Relaxed structures from a DFT study of Al on Hf's site in a stack of amorphous HfO2 between TaN(001) electrodes with 4.8 more O per nm²

They can include metastable forms and reference structures, such as a clean host or a free molecule. Learned potentials proposed many of the starting structures, and made any amorphous part.

A periodic cell (Hf57N65O126Ta65), relaxed in HSE06:
313
Lattice="11.2093 0 0 0 11.2093 0 -0.2153 0.2225 28.7962" pbc="T T T"
Ta 10.689 0.158 0.029
Ta 7.025 6.226 0.032
Ta 3.589 1.125 0.085
N 5.768 1.331 0.089
Ta 7.814 1.924 0.108
Ta 0.98 2.742 0.134
Ta 5.469 3.59 0.111
Ta 1.888 9.743 0.09
N 4.089 10.143 0.128
N 8.283 10.792 0.122
N 3.22 3.195 0.213
Ta 9.668 4.26 0.159
N 0.516 4.859 0.237
N 4.964 5.714 0.179
N 9.184 6.562 0.243
N 6.78 8.326 0.209
N 10.973 9.24 0.164
N 2.281 7.624 0.261
N 2.789 5.406 1.558
N 0.136 7.047 2.015
Ta 1.579 0.485 2.086
Ta 10.222 2.343 2.099
Ta 7.495 3.911 2.087
N 4.511 7.962 2.128
N 8.915 8.749 2.074
N 6.137 10.374 2.055
N 3.664 1.233 2.169
Ta 8.253 10.773 2.249
N 10.539 0.09 2.324
Ta 5.858 1.301 2.348
N 8.051 1.763 2.31
Ta 3.127 3.453 2.309
N 6.991 6.097 2.281
Ta 11.073 9.161 2.346
N 1.972 9.493 2.298
Ta 4.001 10.209 2.27
N 1.114 2.736 2.389
N 5.338 3.542 2.355
N 9.703 4.453 2.433
Ta 0.772 4.99 2.36
Ta 4.787 5.727 2.416
Ta 9.143 6.631 2.389
Ta 2.362 7.32 2.353
Ta 6.762 8.342 2.353
N 1.552 0.585 4.3
Ta 3.693 0.867 4.279
N 10.088 2.208 4.323
Ta 0.332 6.998 4.262
Ta 4.487 7.743 4.349
N 7.459 3.98 4.367
Ta 8.712 8.591 4.379
Ta 6.309 10.594 4.365
N 8.516 10.84 4.401
Ta 7.899 1.799 4.499
N 3.134 3.062 4.508
Ta 2.827 5.33 4.535
Ta 7.252 6.196 4.482
N 9.457 6.523 4.538
N 10.876 9.068 4.484
Ta 1.816 9.681 4.488
N 4.096 9.958 4.52
Ta 10.638 0.089 4.598
N 5.717 1.539 4.579
Ta 1.021 2.64 4.631
Ta 5.212 3.684 4.562
N 0.612 4.84 4.582
N 2.386 7.563 4.605
N 6.544 8.366 4.596
Ta 9.658 4.378 4.692
N 5.046 5.769 4.715
N 3.5 0.922 6.471
N 6.297 10.572 6.538
Ta 1.352 0.664 6.585
Ta 10.068 2.413 6.608
Ta 7.704 3.972 6.62
N 0.214 7.034 6.6
N 4.42 7.927 6.588
N 8.791 8.707 6.604
Ta 10.964 9.303 6.606
N 1.965 9.732 6.629
Ta 8.472 10.776 6.598
N 7.891 1.769 6.688
Ta 3.362 3.064 6.706
Ta 0.555 4.734 6.705
N 2.759 5.299 6.738
N 7.135 6.152 6.695
Ta 9.303 6.701 6.69
Ta 5.622 1.458 6.776
N 5.527 3.663 6.764
Ta 2.287 7.554 6.839
Ta 6.554 8.34 6.837
Ta 4.187 10.109 6.771
N 10.462 0.243 6.914
N 1.082 2.744 6.939
Ta 4.96 5.783 7.012
N 9.717 4.576 7.061
N 1.514 0.506 8.712
N 10.096 2.296 8.746
Ta 6.313 10.268 8.745
N 8.415 10.772 8.703
Ta 3.755 0.945 8.753
Ta 8.032 2.07 8.819
N 3.088 3.063 8.834
N 7.607 4.061 8.843
N 0.662 5.123 8.762
N 9.296 6.785 8.838
N 10.918 9.211 8.828
Ta 1.954 9.498 8.82
N 5.94 1.409 8.942
Ta 5.208 3.589 8.949
Ta 2.857 5.27 8.919
Ta 7.214 6.156 8.902
Ta 0.374 7.228 8.916
Ta 4.611 7.794 8.883
N 2.529 7.371 9.028
N 4.097 9.93 8.963
N 6.878 8.243 9.061
Ta 10.459 11.185 9.153
Ta 9.908 4.468 9.341
Ta 0.9 2.455 9.384
N 5.021 5.684 9.363
Ta 8.831 8.718 9.639
O -0.078 1.004 10.669
O 11.095 3.619 10.731
O 6.222 10.474 10.711
O 3.97 0.713 10.798
O 9.622 10.226 10.79
O 7.929 1.986 10.852
O 2.511 4.948 10.902
O 7.274 5.875 10.905
O 2.132 9.648 10.869
O 5.096 3.192 10.965
O 0.606 7.25 10.96
O 4.659 7.953 10.995
O 1.877 2.304 11.084
O 9.813 5.47 11.089
Hf 5.921 1.229 11.264
Hf 4.156 9.922 11.446
O 8.593 8.178 11.477
Hf 5.426 6.2 11.59
Hf 0.646 5.395 11.93
Hf 3.284 3.384 12.054
Hf 0.873 1.107 12.503
Hf 1.294 8.668 12.469
Hf 8.668 6.257 12.555
Hf 9.39 9.756 12.744
O 0.184 10.434 12.733
Hf 8.581 2.394 12.767
O 5.246 10.962 12.805
O 4.432 5.01 12.861
O 6.642 6.994 12.993
O 8.468 0.342 13.105
O 6.584 1.931 13.137
O 7.976 4.352 13.148
O 2.787 1.616 13.166
O 1.642 6.793 13.242
O 3.172 9.258 13.192
O 1.93 4.257 13.35
O 10.467 8.11 13.257
O 10.613 2.112 13.371
O 10.561 5.549 13.548
Hf 6.613 0.125 14.137
O 7.748 9.421 14.323
O 4.416 7.044 14.547
Hf 3.271 5.279 14.584
O 8.376 6.419 14.779
Hf 0.119 6.964 14.814
O 1.26 8.861 14.842
O 8.697 2.606 14.912
Hf 6.456 7.617 14.875
O 1.065 0.703 14.995
O 3.956 3.316 14.982
Hf 3.064 1.3 15.1
Hf 7.641 4.391 15.211
O 4.884 0.614 15.317
Hf 3.297 8.529 15.317
O 9.991 10.905 15.346
Hf 10.408 1.707 15.482
O 5.311 9.244 15.56
O 1.964 6.571 15.688
O 10.092 8.247 15.922
O 6.246 5.869 16.022
O 7.173 0.246 16.093
Hf 0.446 10.069 16.236
O 6.568 3.163 16.438
Hf 8.496 9.924 16.41
O 2.975 10.376 16.508
O 8.913 4.648 16.724
O 7.505 8.142 16.708
O 0.14 2.922 16.755
O 3.643 5.147 16.759
O 2.843 2.163 16.875
O 11.017 5.963 16.947
Hf 8.96 6.708 16.85
Hf 4.576 3.356 17.012
Hf 5.389 10.72 17.044
O 3.684 7.724 17.214
O 9.207 1.244 17.47
O 0.846 0.362 17.728
O 5.328 1.489 17.823
Hf 2.076 6.431 17.816
O 1.166 8.719 17.791
O 10.086 9.934 17.753
Hf 5.253 6.429 17.883
Hf 7.468 2.107 17.975
Hf 10.503 4.223 18.041
O 7.171 10.152 18.109
Hf 1.702 2.346 18.473
O 5.589 4.483 18.528
O 7.376 6.318 18.527
O 9.451 7.515 18.602
Hf 2.404 10.274 18.637
O 1.328 4.428 18.668
O 4.492 10.517 18.905
O 8.482 3.532 19.045
Hf 10.284 0.264 19.066
O 3.618 3.07 19.077
O 3.616 6.035 19.166
O 5.592 8.002 19.212
Hf 7.605 8.415 19.249
O 11 2.273 19.273
Hf 10.944 8.48 19.444
O 0.922 6.833 19.543
O 2.593 0.878 19.63
Hf 4.636 1.311 19.828
O 6.732 1.453 19.764
O 0.61 10.31 19.949
O 10.25 4.876 20.068
O 9.202 9.591 20.092
Hf 8.007 5.268 20.217
O 2.781 9.052 20.185
Hf 4.42 4.505 20.284
O 9.112 1.114 20.467
Hf 4.763 9.074 20.832
O 8.148 7.145 20.891
Hf 10.024 2.866 21.033
Hf 1.099 5.393 20.997
O 6.885 9.42 21.082
O 6.251 4.828 21.203
Hf 7.393 0.293 21.348
O 4.754 2.724 21.422
O 5.205 11.304 21.402
O 0.84 3.277 21.494
O 3.022 4.995 21.648
O 10.936 8.454 21.677
O 4.715 7.402 21.842
Hf 1.609 9.569 21.896
O 8.612 4.164 22.003
O 1.893 7.184 22.117
Hf 8.697 8.618 22.233
O 3.52 9.923 22.416
O 0.009 5.454 22.643
O 8.791 10.643 22.561
O 0.773 11.245 22.602
O 7.099 1.699 22.706
O 10.293 1.883 22.734
Hf 6.146 3.48 22.841
Hf 3.638 6.412 23.128
O 9.37 6.972 23.193
Hf 4.351 0.282 23.37
Hf 0.983 2.389 23.357
Hf 0.312 7.373 23.492
Hf 9.421 4.961 23.737
Hf 10.296 11.146 23.768
O 2.722 1.364 23.938
O 4.721 4.706 23.884
O 7.468 8.483 24.012
O 1.517 9.017 23.978
O 6.152 10.856 24.049
O 10.122 9.09 24.22
O 5.172 2.132 24.342
O 2.058 3.811 24.402
O 7.426 3.498 24.532
O 4.539 7.961 24.547
O 10.693 3.603 24.629
O 2.114 6.62 24.631
O 8.969 1.045 24.855
O 0.408 1.127 25.026
O 8.111 5.836 24.988
O 3.676 10.442 25.047
Hf 7.034 1.359 25.055
O 10.687 6.264 25.057
Hf 8.96 7.694 25.279
Hf 6.08 9.251 25.288
Hf 3.863 3.446 25.432
Hf 2.84 8.442 25.503
Hf 0.915 4.906 25.735
Hf 2.181 0.403 25.805
Hf 10 2.274 26.312
Hf 7.361 4.509 26.381
O 7.829 8.939 26.549
O 6.32 11.18 26.542
O 2.811 4.746 26.636
O 3.334 1.72 26.704
O 7.763 2.292 26.797
O 5.359 3.825 26.797
O 1.857 9.851 26.809
O 0.592 3.19 26.909
O 9.374 4.347 26.866
O 10.243 0.357 26.978
O 6.754 6.393 26.977
O 0.99 6.509 27.119
O 3.491 7.269 27.094
O 9.999 7.976 27.071
O 5.077 9.12 27.09
Ta 2.586 5.878 28.293
Ta 5.971 10.564 28.346
Ta 8.694 8.876 28.385
N 1.318 0.908 28.585
Ta -0.093 7.274 28.626
N 9.772 2.402 28.66
N 7.328 4.327 28.655
Ta 4.335 8.13 28.702
